NbFeS5 (P21/m)

The starting structure is a guess, made by putting other elements into a known structure and scaling its cell.

Method
Structure relaxed by rVV10 in our DFT code. Also run on that structure: the hybrid HSE06 (VASP). Relaxed separately: r2SCAN+rVV10 (our DFT code).

Computing times, on virtual CPUs of a shared AMD EPYC server
Method | k-points | One run
rVV10 (our DFT code) | 4×10×4 | 89 s on 2 CPUs
r2SCAN+rVV10 (our DFT code) | 4×10×4 | 71 s on 2 CPUs
HSEsol (our DFT code) | 2×5×2 | 2.5 min on 2 CPUs
HSE06 (VASP) | 2×5×2 | not given
PBEsol+DMFT (w2dynamics) | 10×4×4 | not given
One run is the wall time to compute the 14-atom cell from scratch, at fixed geometry with those k-points, plus any analysis of its bands, orbitals and charges, which differs between methods. DMFT's k-points and times are for primitive cells, which can have fewer atoms, and one run covers its bands and all the iterations of its loop.

The formation energy's elemental references include the S8 molecule. Bulk NbFeS5 was computed with parallel spins. At its relaxed geometry under rVV10, the lower of two antiparallel starts ends within 15 meV per magnetic atom, so the true order is left open. The geometry comes from the rVV10 functional, which tends to make lattice constants too large, by up to about 3%. A review of the runs doubts the spin moment per atom from rVV10 (our DFT code), HSEsol (our DFT code), HSE06 (our DFT code), HSE06 (VASP) and PBEsol+DMFT (w2dynamics), as the cell's symmetry or starting geometry may have kept it from a lower structure. A review of the runs doubts the spin moment per atom from HSEsol (our DFT code) and HSE06 (VASP), as the k-mesh, or the interpolation on it, may be too coarse.

Structure
The crystal is monoclinic (P21/m). Its primitive cell in POSCAR format:
NbFeS5
1.0
8.7517 0 0.2271
0 3.3875 0
-4.1463 0 8.6522
S Fe Nb
10 2 2
Direct
0.0133 0.75 0.1409
0.9867 0.25 0.8591
0.1345 0.75 0.6516
0.8655 0.25 0.3484
0.3455 0.75 0.0132
0.6545 0.25 0.9868
0.4659 0.75 0.2523
0.5341 0.25 0.7477
0.7515 0.75 0.5835
0.2485 0.25 0.4165
0.0581 0.75 0.4065
0.9419 0.25 0.5935
0.7738 0.75 0.8604
0.2262 0.25 0.1396

Properties
Formation energy (eV/atom): rVV10 gives −0.739
Spin moment per atom (μB): rVV10 gives 0.08, HSE06 gives 0.17, r2SCAN+rVV10 gives 0.22
Volume per atom (Å³): rVV10 gives 18.55
Bulk modulus (GPa): rVV10 gives 44

It has no band gap in rVV10, and the states at the Fermi level are mainly Fe d and S p. The hybrid HSE06 in our DFT code has no result, as its electronic state failed the program's own checks. Dynamical mean-field theory (PBEsol+DMFT in w2dynamics; U = 6.6 eV and J = 0.82 eV on Fe d; U = 3 eV and J = 0.48 eV on Nb d; a static U of 3 eV on S p) describes the paramagnet at 600 K. Such results depend on U and J, and some true Mott insulators stay metals. The paramagnet is a Fermi liquid. It has a mass enhancement of 1.8 and unscreened d moments of up to 0.8 μB.

Stability
At 0 K, rVV10 finds no imaginary vibration at the zone centre, though r2SCAN+rVV10 finds it unstable, with imaginary vibration at the zone centre (down to 546i cm⁻¹).